Relaxed point defects in Co39Ni40 (I4/m)

Each is one defect in a periodic cell, named by the atoms that it adds and removes. Nearby atoms may have rearranged, and its site needn't be the most stable one. Unless it was free, the lattice is the bulk crystal's, which may come from another functional.

One interstitial H atom (Co39HNi40, net moment 100.5 μB), relaxed in r2SCAN with the lattice free:
80
Lattice="5.4281 5.4281 -7.1929 5.4281 5.4281 7.1929 5.4281 -5.4281 7.1929" pbc="T T T"
Co 4.34 3.261 -3.599
Co 7.591 4.346 -3.599
Ni 4.883 1.628 -1.797
Ni 8.142 2.713 -1.801
Ni 5.97 3.8 -1.798
Ni 9.224 4.889 -1.797
Ni 7.052 5.975 -1.798
Co 3.238 1.082 0.002
Co 8.698 1.077 0.012
Co 6.543 2.158 -0.003
Co 9.77 3.243 0.002
Co 4.346 3.254 -0.004
Co 7.598 4.351 -0.004
Co 10.851 5.429 -0.002
Co 8.694 6.548 -0.003
Co 9.775 8.704 0.012
Ni 3.792 -0.542 1.798
Ni 9.227 -0.541 1.793
Ni 1.619 0.542 1.793
Ni 7.055 0.544 1.798
Ni 4.885 1.628 1.791
Ni 10.31 1.625 1.793
Ni 8.141 2.715 1.797
Ni 5.97 3.8 1.791
Ni 11.394 3.797 1.798
Ni 9.224 4.89 1.791
Ni 7.052 5.976 1.791
Ni 10.308 7.06 1.798
Ni 11.393 9.233 1.793
Co 4.339 -2.175 3.598
Co 7.599 -1.083 3.589
Co 5.423 0.001 3.596
Co 10.851 0.001 3.576
Co 3.248 1.084 3.589
Co 8.684 1.084 3.594
Co 6.508 2.176 3.598
Co 11.934 2.168 3.594
Co 4.337 3.252 3.59
Co 9.768 3.253 3.589
Co 7.6 4.343 3.59
Co 13.027 4.344 3.598
Co 10.851 5.429 3.596
Co 8.676 6.513 3.598
Co 11.935 7.604 3.589
Ni 4.878 -3.794 5.404
Ni 8.136 -2.718 5.392
Ni 5.965 -1.634 5.393
Ni 9.223 -0.546 5.395
Ni 7.051 0.541 5.396
Ni 4.881 1.635 5.393
Ni 10.305 1.629 5.395
Ni 8.133 2.716 5.392
Ni 13.567 2.719 5.392
Ni 5.968 3.796 5.404
Ni 11.392 3.801 5.396
Ni 9.217 4.887 5.393
Ni 14.646 4.884 5.404
Ni 7.056 5.974 5.404
Ni 12.486 5.971 5.393
Co 6.5 -3.275 7.205
Co 7.581 -1.119 7.19
Co 10.851 0.001 7.188
Co 8.676 1.078 7.189
Co 6.505 2.186 7.195
Co 11.929 2.176 7.189
Co 9.732 3.271 7.19
Co 13.037 4.347 7.195
Co 7.576 4.352 7.205
Co 10.851 5.429 7.19
Ni 8.138 -2.717 8.99
Ni 9.223 -0.546 8.984
Ni 7.051 0.539 8.984
Ni 10.304 1.629 8.984
Ni 8.134 2.714 8.99
Ni 13.565 2.718 8.99
Ni 11.39 3.801 8.984
Co 10.851 0.001 10.779
Co 8.675 1.087 10.783
Co 11.937 2.177 10.783
H 10.851 0.001 12.937
